Relaxed crystal structures

SbBSeS3 (Cmcm), relaxed in r2SCAN+rVV10:
{"group": "Cmcm", "cell": {"a": 3.157, "b": 23.381, "c": 6.791}, "sites": [["Sb", "4c", 0, 0.3918, 0.25], ["B", "4c", 0, 0.6308, 0.25], ["Se", "4a", 0, 0, 0], ["S", "4c", 0, 0.0772, 0.25], ["S", "8f", 0, 0.3211, 0.5294]]}

SbBSeS3 (P21/c), relaxed in r2SCAN+rVV10:
{"group": "P2_1/c", "cell": {"a": 4.038, "b": 12.859, "c": 11.446, "beta": 105.8}, "sites": [["Sb", "4e", 0.1959, 0.1868, 0.5517], ["B", "4e", 0.5445, 0.153, 0.8608], ["S", "4e", 0.3126, 0.2522, 0.7617], ["S", "4e", 0.7513, 0.0373, 0.8282], ["S", "4e", 0.6213, 0.1671, 0.0252], ["Se", "4e", 0.6904, 0.037, 0.6287]]}

SbSeS (C2/m), no spin, relaxed in r2SCAN+rVV10:
{"group": "C2/m", "cell": {"a": 14.244, "b": 4.001, "c": 5.6, "beta": 109.17}, "sites": [["Sb", "4i", 0.3518, 0, 0.2435], ["S", "4i", 0.7169, 0, 0.2193], ["Se", "4i", 0.9929, 0, 0.2047]]}

SbBSeS3 (P-1), relaxed in r2SCAN+rVV10:
{"group": "P-1", "cell": {"a": 12.416, "b": 4.004, "c": 24.1, "alpha": 88.09, "beta": 78.18, "gamma": 85.87}, "sites": [["Sb", "2i", 0.9569, -0.065, 0.2192], ["Sb", "2i", 0.9779, 0.5386, 0.0816], ["Sb", "2i", 0.3386, 0.0581, 0.151], ["Sb", "2i", 0.6056, 0.4968, 0.1213], ["S", "2i", 0.8428, 0.5468, 0.1705], ["S", "2i", 0.0866, -0.0436, 0.1285], ["S", "2i", 0.44, 0.5371, 0.0805], ["S", "2i", 0.5032, -0.0262, 0.1929], ["Se", "2i", 0.0801, 0.4449, 0.264], ["Se", "2i", 0.2694, 0.537, 0.2381], ["Se", "2i", 0.6725, -0.0268, 0.0349], ["Se", "2i", 0.8627, 0.046, 0.0292], ["S", "2i", 0.6623, 0.0756, 0.5324], ["B", "2i", 0.6763, 0.1726, 0.6032], ["B", "2i", 0.7995, -0.1109, 0.5068], ["S", "2i", 0.8033, 0.0622, 0.6261], ["S", "2i", 0.8971, -0.1424, 0.5525], ["S", "2i", 0.5756, 0.3984, 0.6568], ["S", "2i", 0.3969, 0.2442, 0.5805], ["B", "2i", 0.2502, 0.3359, 0.6016], ["B", "2i", 0.4388, 0.3957, 0.6422], ["S", "2i", 0.1962, 0.539, 0.6684], ["S", "2i", 0.3376, 0.5726, 0.7001], ["S", "2i", 0.1421, 0.2691, 0.5638]]}

SbBSeS3 (P-1), relaxed in r2SCAN+rVV10:
{"group": "P-1", "cell": {"a": 4.021, "b": 6.245, "c": 11.737, "alpha": 80.24, "beta": 102.66, "gamma": 100.26}, "sites": [["Sb", "2i", 0.8419, 0.91, 0.2332], ["B", "2i", 0.203, 0.4353, 0.2938], ["S", "2i", 0.997, 0.1893, 0.3686], ["S", "2i", 0.3227, 0.4823, 0.1514], ["S", "2i", 0.3094, 0.6802, 0.37], ["Se", "2i", 0.2611, 0.1595, 0.0881]]}

SbBSeS3 (P-1), relaxed in r2SCAN+rVV10:
{"group": "P-1", "cell": {"a": 25.405, "b": 4.008, "c": 5.731, "alpha": 96.84, "beta": 94.67, "gamma": 91.67}, "sites": [["Sb", "2i", 0.0527, 0.8029, 0.1877], ["Sb", "2i", 0.4397, 0.7541, 0.8204], ["S", "2i", 0.9782, 0.2853, 0.2291], ["Se", "2i", 0.1292, 0.2994, 0.092], ["S", "2i", 0.1401, 0.195, 0.7073], ["B", "2i", 0.2106, 0.1317, 0.7159], ["S", "2i", 0.2582, 0.2984, -0.0448], ["S", "2i", 0.232, 0.8787, 0.4635], ["S", "2i", 0.3135, 0.9181, 0.5418], ["B", "2i", 0.3177, 0.1477, 0.8322], ["S", "2i", 0.3797, 0.2266, 0.0124], ["Se", "2i", 0.5171, 0.2093, 0.75]]}

SbBS3 (P213), no spin, relaxed in r2SCAN+rVV10:
{"group": "P2_13", "cell": {"a": 8.179}, "sites": [["Sb", "4a", 0.7067, 0.7067, 0.7067], ["B", "4a", 0.0256, 0.0256, 0.0256], ["S", "12b", -0.0762, 0.2055, -0.0536]]}

SbBSeS3 (P212121), relaxed in r2SCAN+rVV10:
{"group": "P2_12_12_1", "cell": {"a": 8.046, "b": 9.456, "c": 7.577}, "sites": [["Sb", "4a", 0.7758, 0.3086, 0.2606], ["B", "4a", -0.0015, 0.0402, 0.0384], ["S", "4a", 0.9095, 0.203, 0.9716], ["S", "4a", 0.9407, 0.9445, 0.2455], ["S", "4a", 0.1464, 0.9368, 0.9164], ["Se", "4a", 0.9208, 0.1103, 0.4548]]}

SbBSeS3 (P1), relaxed in r2SCAN+rVV10:
{"group": "P1", "cell": {"a": 72.208, "b": 4.023, "c": 5.755, "alpha": 93.54, "beta": 89.67, "gamma": 90.11}, "sites": [["Sb", "1a", 0.0186, 0.782, 0.154], ["Sb", "1a", 0.9776, 0.3249, 0.8758], ["Sb", "1a", 0.1099, 0.2843, 0.7125], ["Sb", "1a", 0.072, 0.7609, 0.4112], ["Sb", "1a", 0.2023, 0.7668, 0.295], ["Sb", "1a", 0.1644, 0.2418, -0.0072], ["Sb", "1a", 0.2947, 0.2521, 0.8784], ["Sb", "1a", 0.2568, 0.7258, 0.5763], ["Sb", "1a", 0.3871, 0.7512, 0.46], ["Sb", "1a", 0.3492, 0.2121, 0.1588], ["Sb", "1a", 0.4804, 0.2785, 0.016], ["Sb", "1a", 0.4411, 0.7331, 0.7344], ["Se", "1a", 0.9928, 0.3022, 0.2802], ["Se", "1a", 0.0442, 0.2731, 0.9803], ["Se", "1a", 0.1363, 0.7746, 0.5586], ["Se", "1a", 0.0458, 0.27, 0.5698], ["Se", "1a", 0.2287, 0.2577, 0.1421], ["Se", "1a", 0.1383, 0.7508, 0.1473], ["Se", "1a", 0.3211, 0.7416, 0.7255], ["Se", "1a", 0.2307, 0.2345, 0.7308], ["Se", "1a", 0.4136, 0.2258, 0.3055], ["Se", "1a", 0.3231, 0.7182, 0.3142], ["Se", "1a", 0.5021, 0.72, 0.7835], ["Se", "1a", 0.4151, 0.213, 0.8947], ["S", "1a", 0.0031, 0.7499, 0.7741], ["S", "1a", 0.9573, 0.7768, 0.1011], ["S", "1a", 0.085, 0.7918, 0.8042], ["S", "1a", 0.0971, 0.25, 0.3193], ["S", "1a", 0.1773, 0.2755, 0.3862], ["S", "1a", 0.1896, 0.7329, 0.9015], ["S", "1a", 0.2697, 0.7592, 0.9697], ["S", "1a", 0.282, 0.2168, 0.485], ["S", "1a", 0.3621, 0.2424, 0.552], ["S", "1a", 0.3743, 0.7024, 0.0669], ["S", "1a", 0.4552, 0.7421, 0.1192], ["S", "1a", 0.4661, 1.1922, 0.6316], ["S", "1a", 0.5263, 0.7046, 0.0225], ["S", "1a", 0.5665, 0.4596, 0.9318], ["S", "1a", 0.5363, 0.2927, 0.5555], ["S", "1a", 0.5614, 1.0806, 0.4497], ["S", "1a", 0.5997, 0.0695, 0.6499], ["S", "1a", 0.6386, 0.1175, 0.8473], ["S", "1a", 0.6073, 0.4804, 0.1375], ["S", "1a", 0.6322, 0.5313, 0.3141], ["S", "1a", 0.6712, 0.2891, 0.2196], ["S", "1a", 0.7107, 0.2397, 1.0223], ["S", "1a", 0.6795, -0.1235, 0.7352], ["S", "1a", 0.7043, -0.1713, 0.5545], ["S", "1a", 0.743, 0.092, 0.6379], ["S", "1a", 0.7822, 0.3201, 0.7643], ["S", "1a", 0.7508, 0.5203, 0.1184], ["S", "1a", 0.7759, 0.7087, 0.2402], ["S", "1a", 0.815, 0.695, 0.0587], ["S", "1a", 0.8541, 0.6607, 0.8631], ["S", "1a", 0.8235, 0.2879, 0.5702], ["S", "1a", 0.8487, 0.2477, 0.3952], ["S", "1a", 0.8874, 0.5045, 0.4939], ["S", "1a", 0.9269, 0.5807, 0.7011], ["S", "1a", 0.8939, 0.9251, -0.0257], ["S", "1a", 0.918, 0.9917, 0.1646], ["B", "1a", 0.5428, 0.4827, 0.8335], ["B", "1a", 0.576, 0.2118, 0.6889], ["B", "1a", 0.6144, 0.2302, 0.8851], ["B", "1a", 0.6475, 0.3003, 0.1171], ["B", "1a", 0.6865, 0.1318, 0.9852], ["B", "1a", 0.7196, 0.0626, 0.7496], ["B", "1a", 0.7579, 0.3138, 0.8487], ["B", "1a", 0.7913, 0.5643, 1.01], ["B", "1a", 0.8301, 0.5395, 0.8235], ["B", "1a", 0.8636, 0.4831, 0.594], ["B", "1a", 0.9022, 0.6703, 0.7292], ["B", "1a", 0.9343, 0.7732, 0.9763]]}

SbBSeS3 (P21/c), relaxed in r2SCAN+rVV10:
{"group": "P2_1/c", "cell": {"a": 8.838, "b": 7.589, "c": 10.719, "beta": 58.36}, "sites": [["Sb", "4e", 0.0778, 0.2536, 0.8122], ["B", "4e", 0.2576, 0.0627, 0.9996], ["S", "4e", 0.1939, 0.2844, 0.9834], ["S", "4e", 0.2944, 0.8793, 0.8797], ["S", "4e", 0.2799, 0.0067, 0.1532], ["Se", "4e", 0.2956, 0.9892, 0.6862]]}

SbBSeS3 (P21/c), relaxed in r2SCAN:
{"group": "P2_1/c", "cell": {"a": 4.187, "b": 13.264, "c": 11.442, "beta": 104.87}, "sites": [["Sb", "4e", 0.2402, 0.1881, 0.5543], ["B", "4e", 0.5605, 0.1562, 0.8624], ["S", "4e", 0.3287, 0.2502, 0.7628], ["S", "4e", 0.7588, 0.0441, 0.8283], ["S", "4e", 0.6368, 0.1711, 0.026], ["Se", "4e", 0.6965, 0.0422, 0.6288]]}

SbBSeS3 (Pbca), relaxed in r2SCAN+rVV10:
{"group": "Pbca", "cell": {"a": 8.545, "b": 12.402, "c": 11.031}, "sites": [["Sb", "8c", 0.1021, 0.2347, 0.0219], ["B", "8c", 0.0683, 0.6457, 0.7445], ["Se", "8c", 0.1782, 0.6017, 0.4691], ["S", "8c", -0.0178, 0.7299, 0.1907], ["S", "8c", 0.0717, 0.6177, 0.9055], ["S", "8c", 0.1655, 0.5414, 0.6583]]}
